Relaxed structures: F-43m CdSe(110) on Cmc21 Mg2PN3(100)

4 cells of CdSe(110) on 4 of Mg2PN3(100), with [1-1-2] along [01-1]; the film is strained by +2.3% and −2.2% in the plane and +0.2% along its normal. The learned potential PET-MAD placed the film on the substrate, for up to three pairs of terminations. DFT then relaxed up to 6 Å on each side of the interface, with the rest of the substrate held and the rest of the film rigid, and the same atoms of each slab alone.

The strained slab of F-43m CdSe(110) alone (44 Cd and 44 Se atoms), relaxed in r2SCAN+rVV10:
88
Lattice="4.6866 5.6369 0 -9.3732 11.2738 0 0 0 35.84" pbc="T T F"
Se 0.94 1.786 6.926
Se -0.23 6.017 6.924
Se -7.262 8.832 6.924
Se -1.402 10.242 6.922
Cd -0.776 3.584 7.639
Cd -1.95 7.809 7.638
Cd -3.123 12.037 7.639
Cd -4.295 16.264 7.639
Cd 1.105 6.327 9.156
Cd -5.926 9.146 9.155
Cd -0.068 10.555 9.155
Cd -7.098 13.373 9.156
Se 3.131 4.599 9.316
Se -3.898 7.418 9.315
Se 1.959 8.827 9.315
Se -5.07 11.646 9.316
Se 0.814 1.781 11.392
Se -0.358 6.009 11.392
Se -1.529 10.237 11.392
Se -2.701 14.465 11.392
Cd -1.212 3.501 11.473
Cd -2.383 7.729 11.473
Cd -3.555 11.957 11.474
Cd -4.726 16.184 11.474
Se 3.116 4.59 13.588
Cd 1.089 6.315 13.588
Se -3.914 7.409 13.588
Se 1.944 8.818 13.588
Cd -5.941 9.133 13.588
Cd -0.082 10.543 13.588
Se -5.085 11.637 13.588
Cd -7.112 13.361 13.588
Se 0.773 1.772 15.754
Cd -1.254 3.497 15.754
Se -0.399 6 15.754
Cd -2.426 7.724 15.754
Se -1.571 10.227 15.754
Cd -3.597 11.952 15.754
Se -2.742 14.455 15.754
Cd -4.769 16.18 15.754
Se 3.116 4.59 17.92
Cd 1.089 6.315 17.92
Se -3.914 7.409 17.92
Se 1.944 8.818 17.92
Cd -5.941 9.133 17.92
Cd -0.082 10.543 17.92
Se -5.085 11.637 17.92
Cd -7.112 13.361 17.92
Se 0.773 1.772 20.086
Cd -1.254 3.497 20.086
Se -0.399 6 20.086
Cd -2.426 7.724 20.086
Se -1.571 10.227 20.086
Cd -3.597 11.952 20.086
Se -2.742 14.455 20.086
Cd -4.769 16.18 20.086
Se 3.116 4.59 22.252
Cd 1.089 6.315 22.252
Se -3.914 7.409 22.252
Se 1.944 8.818 22.252
Cd -5.941 9.133 22.252
Cd -0.082 10.543 22.252
Se -5.085 11.637 22.252
Cd -7.112 13.361 22.252
Se 0.812 1.781 24.445
Cd -1.215 3.501 24.368
Se -0.359 6.009 24.445
Cd -2.387 7.728 24.368
Se -1.531 10.237 24.445
Cd -3.558 11.956 24.368
Se -2.703 14.464 24.445
Cd -4.73 16.183 24.368
Se 3.128 4.598 26.527
Se -3.902 7.417 26.527
Se 1.956 8.826 26.527
Se -5.074 11.645 26.527
Cd 1.1 6.326 26.685
Cd -5.93 9.145 26.685
Cd -0.071 10.554 26.685
Cd -7.101 13.372 26.685
Cd -0.781 3.582 28.204
Cd -1.953 7.81 28.204
Cd -3.124 12.037 28.204
Cd -4.296 16.265 28.204
Se 0.942 1.789 28.918
Se -0.23 6.016 28.918
Se -7.26 8.835 28.918
Se -1.402 10.244 28.918
